Relaxed surfaces of CuZnVO4 (I212121)

Miller indices refer to the conventional cell with roughly a = 7.2 Å, b = 7.1 Å, c = 6.7 Å. A slab's termination, or an adsorbate's site, needn't be the most stable one. Unless it was free, the lattice is the bulk crystal's, which may come from another functional.

A (110) slab (6 Cu, 24 O, 6 V and 6 Zn atoms), relaxed in r2SCAN+rVV10+U with the first 20 atoms held:
42
Lattice="6.0716 0 0 -2.4306 5.5638 0 0 0 29.5627" pbc="T T F"
Cu -0.544 2.342 11.517
O 1.223 1.38 11.761
O -0.669 4.252 12.129
O 2.349 4.229 12.357
O 4.143 1.421 12.644
Zn 2.454 2.367 12.888
V 2.159 5.533 13.469
Zn -0.86 4.536 14.049
O 0.028 0.141 14.294
O 0.888 5.185 14.58
O 2.117 2.428 14.809
O -1.272 3.013 15.176
Cu 0.317 1.779 15.421
V 3.303 2.813 16.007
Cu 1.12 5.227 16.594
O 2.886 4.265 16.838
O 3.425 1.573 17.206
O 0.371 1.55 17.434
O -0.265 4.306 17.721
Zn -1.954 5.252 17.965
O 0.581 1.212 7.249
O -0.149 3.903 7.306
Zn -1.286 5.173 8
V 0.444 2.595 8.214
O 2.019 2.927 8.944
Zn 3.52 1.937 9.507
O -0.723 2.294 9.479
O -2.043 5.033 9.782
O 3.056 0.141 9.989
Cu 2.174 4.309 10.385
V -0.833 5.477 10.942
V 0.174 2.851 18.554
Zn 3.213 1.923 19.219
O 1.663 3.074 19.376
O -1.06 2.48 19.673
O 3.741 5.121 19.831
Cu 1.897 5.045 20.111
O 2.724 0.405 20.312
V 1.2 0.021 21.146
Cu -0.384 2.795 21.762
O 0.645 1.339 21.977
O -1.14 4.354 22.267

A (011) slab (12 Cu, 48 O, 12 V and 12 Zn atoms), relaxed in r2SCAN+rVV10+U:
84
Lattice="7.3165 0 0 0 9.6915 0 0 0 29.0723" pbc="T T F"
O 2.39 9.68 7.871
O 5.998 4.67 8.053
Cu 0.958 8.541 8.055
Zn 1.955 1.802 8.265
Zn 5.372 6.345 8.385
O 5.094 0.017 8.604
O 3.546 2.712 8.642
O 1.384 4.895 8.581
O 0.247 2.375 8.666
O 3.811 7.272 8.686
O 6.955 7.459 8.734
V 0 4.106 8.995
V 3.669 9 8.953
Cu 6.325 1.145 9.638
Cu 2.559 5.989 9.705
V 3.719 3.051 10.286
V 7.26 7.83 10.432
O 3.96 4.755 10.543
O 3.275 9.339 10.618
O 6.982 4.468 10.685
O 0.221 9.519 10.661
O 5.09 2.192 10.893
O 1.336 6.99 10.974
O 2.276 2.475 11.081
O 5.829 7.287 11.218
Zn 1.829 0.633 11.474
Zn 5.52 5.376 11.544
Cu 0.99 3.784 12.004
Cu 4.538 8.681 12.024
Zn 5.515 1.989 12.76
Zn 1.841 6.793 12.84
O 5.869 0.106 13.103
O 2.259 4.925 13.115
O 1.363 0.407 13.337
O 7.064 2.966 13.426
O 5.052 5.22 13.405
O 3.389 7.792 13.463
O 3.937 2.705 13.674
O 0.248 7.584 13.656
V 7.289 9.265 13.928
V 3.657 4.384 13.972
Cu 2.669 1.398 14.506
Cu 6.327 6.296 14.566
V 7.316 3.31 15.1
V 3.631 8.12 15.144
O 3.907 0.111 15.417
O 0.279 4.989 15.398
O 3.406 4.728 15.646
O 7.047 9.594 15.609
O 1.394 2.474 15.668
O 5.022 7.288 15.735
O 5.917 2.769 15.957
O 2.21 7.588 15.97
Zn 5.499 0.901 16.232
Zn 1.856 5.705 16.312
Cu 0.879 8.705 17.048
Cu 4.648 3.91 17.069
Zn 1.862 2.318 17.528
Zn 5.488 7.062 17.598
O 2.171 0.408 17.854
O 5.934 5.219 17.991
O 4.995 0.704 18.098
O 1.431 5.502 18.179
O 3.323 3.227 18.387
O 3.88 7.866 18.411
O 0.301 2.939 18.529
O 6.934 8.047 18.454
V 3.601 9.555 18.64
V 0.061 4.643 18.786
Cu 6.218 1.706 19.368
Cu 2.667 6.549 19.434
V 3.658 3.589 20.078
V 0.011 8.386 20.119
O 3.297 0.236 20.339
O 0.153 0.422 20.386
O 7.204 4.983 20.43
O 3.905 5.32 20.406
O 5.043 2.799 20.492
O 1.436 7.677 20.468
Zn 1.714 1.349 20.688
Zn 5.613 5.892 20.807
O 2.34 3.024 21.02
Cu 4.616 8.845 21.017
O 6.049 7.706 21.201

A (101) slab (12 Cu, 48 O, 12 V and 12 Zn atoms), relaxed in r2SCAN+rVV10+U with the first 34 atoms held:
84
Lattice="6.0716 0 0 2.1161 11.4809 0 0 0 29.3223" pbc="T T F"
Cu 5.371 0.5 11.539
Cu 3.393 6.24 11.539
Zn 3.234 3.015 12.201
Zn 7.327 8.755 12.201
Cu 6.232 4.216 12.863
Cu 4.254 9.956 12.863
O 1.545 2.789 13.151
O 5.639 8.53 13.151
O 5.66 0.732 13.513
O 3.683 6.473 13.513
O 4.465 3.55 13.6
O 2.487 9.291 13.6
O 2.369 0.236 13.84
O 6.463 5.977 13.84
V 1.099 1.382 14.051
V 5.192 7.122 14.051
Zn 4.118 0.403 14.661
Zn 2.14 6.143 14.661
V 4.048 3.608 15.271
V 2.071 9.348 15.271
O 2.552 4.436 15.483
O 6.645 10.177 15.483
O 0.908 1.756 15.723
O 5.002 7.497 15.723
O 3.926 1.969 15.809
O 1.949 7.709 15.809
O 5.234 4.488 16.171
O 3.256 10.229 16.171
Cu 0.962 3.644 16.46
Cu 5.056 9.384 16.46
Zn 0.803 0.418 17.122
Zn 4.897 6.158 17.122
Cu 3.801 1.619 17.783
Cu 1.823 7.36 17.783
O 4.081 5.433 8.027
Zn 5.343 6.85 8.149
O 7.63 10.875 8.104
Cu 2.793 6.753 8.436
O 5.862 8.674 8.445
Cu 4.712 1.038 8.467
O 2.162 3.387 8.536
O 2.824 0.416 8.814
O 4.906 2.893 8.779
O 7 6.077 8.829
O 2.73 8.575 8.893
V 3.62 4.018 9.037
V 7.355 9.544 9.018
Zn 0.602 3.004 9.594
Zn 4.441 8.834 9.817
V 2.331 0.47 10.377
O 0.815 1.327 10.502
V 6.533 6.112 10.492
O 5.009 6.972 10.513
O 3.459 4.341 10.727
O 7.186 9.99 10.685
O 6.436 4.459 10.921
O 4.216 10.3 10.936
O 3.538 1.337 11.308
O 1.609 7.03 11.386
O 3.139 5.916 17.906
O 5.193 0.177 18.04
O 1.155 3.811 18.358
O 5.366 9.559 18.445
O 2.007 1.027 18.585
O 6.041 6.481 18.679
O 3.956 3.395 18.813
V 2.643 4.546 18.814
O 2.15 9.063 18.78
V 6.909 10.206 18.953
Zn 5.809 3.481 19.55
Zn 3.88 9.368 19.669
V 1.697 1.068 20.281
V 5.519 6.517 20.337
O 2.395 4.996 20.447
O 6.232 1.858 20.52
O 4.159 7.583 20.471
O 6.799 10.578 20.558
Cu 2.391 7.139 20.82
O 3.72 10.961 20.769
Cu 4.472 0.957 20.878
O 5.206 4.81 20.903
Zn 3.657 3.72 21.195
O 2.901 2.009 21.251
O 6.687 7.196 21.277

A (112) slab (8 Cu, 32 O, 8 V and 8 Zn atoms), relaxed in r2SCAN+rVV10+U with the first 26 atoms held:
56
Lattice="6.0716 0 0 0.3145 10.156 0 0 0 26.5945" pbc="T T F"
O 1.498 0.222 10.972
O 4.705 5.071 10.993
Zn 5.042 6.992 10.971
Cu 2.044 8.364 10.974
V 2.769 1.326 11.342
V 5.891 3.865 11.353
O 4.279 0.498 11.498
O 1.316 4.692 11.57
O 2.323 2.122 12.811
O 5.474 3.004 12.788
O 4.937 7.486 12.843
O 1.919 7.713 12.87
Zn 1.728 5.787 13.116
Cu 4.883 9.494 13.112
Zn 0.634 1.858 13.752
Cu 3.707 3.23 13.755
O 3.476 5.243 13.753
O 0.611 10.092 13.774
V 4.747 6.348 14.123
V 1.797 8.886 14.135
O 0.185 5.519 14.279
O 3.294 9.713 14.351
O 0.528 2.351 15.624
O 4.3 7.143 15.593
O 1.38 8.026 15.569
O 3.582 2.579 15.651
O 4.351 8.055 7.183
O 1.345 7.703 7.435
Zn 4.18 6.298 7.743
O 5.879 5.44 7.785
Cu 1.456 9.58 8.099
O 2.837 0.152 8.245
O 2.648 5.558 8.518
V 1.132 6.466 8.462
V 4.258 9.101 8.525
Cu 5.962 3.853 8.695
O 5.782 9.913 8.755
O 3.839 8.092 9.944
O 0.682 7.121 10.022
O 6.022 2.668 10.091
Cu 2.844 4.404 10.089
O 2.963 2.497 10.201
Zn 5.812 0.743 10.345
Zn 3.487 0.672 15.834
Cu 0.283 4.322 15.851
Zn 2.513 6.657 16.1
Cu 5.482 8.553 16.06
O 2.085 4.956 16.635
O 5.178 0.189 16.708
O 1.926 0.313 16.93
V 0.519 1.2 16.923
V 3.348 3.765 16.907
O 4.823 4.505 17.092
O 3.09 2.946 18.44
O 0.375 1.944 18.505
Zn 4.801 2.533 18.713
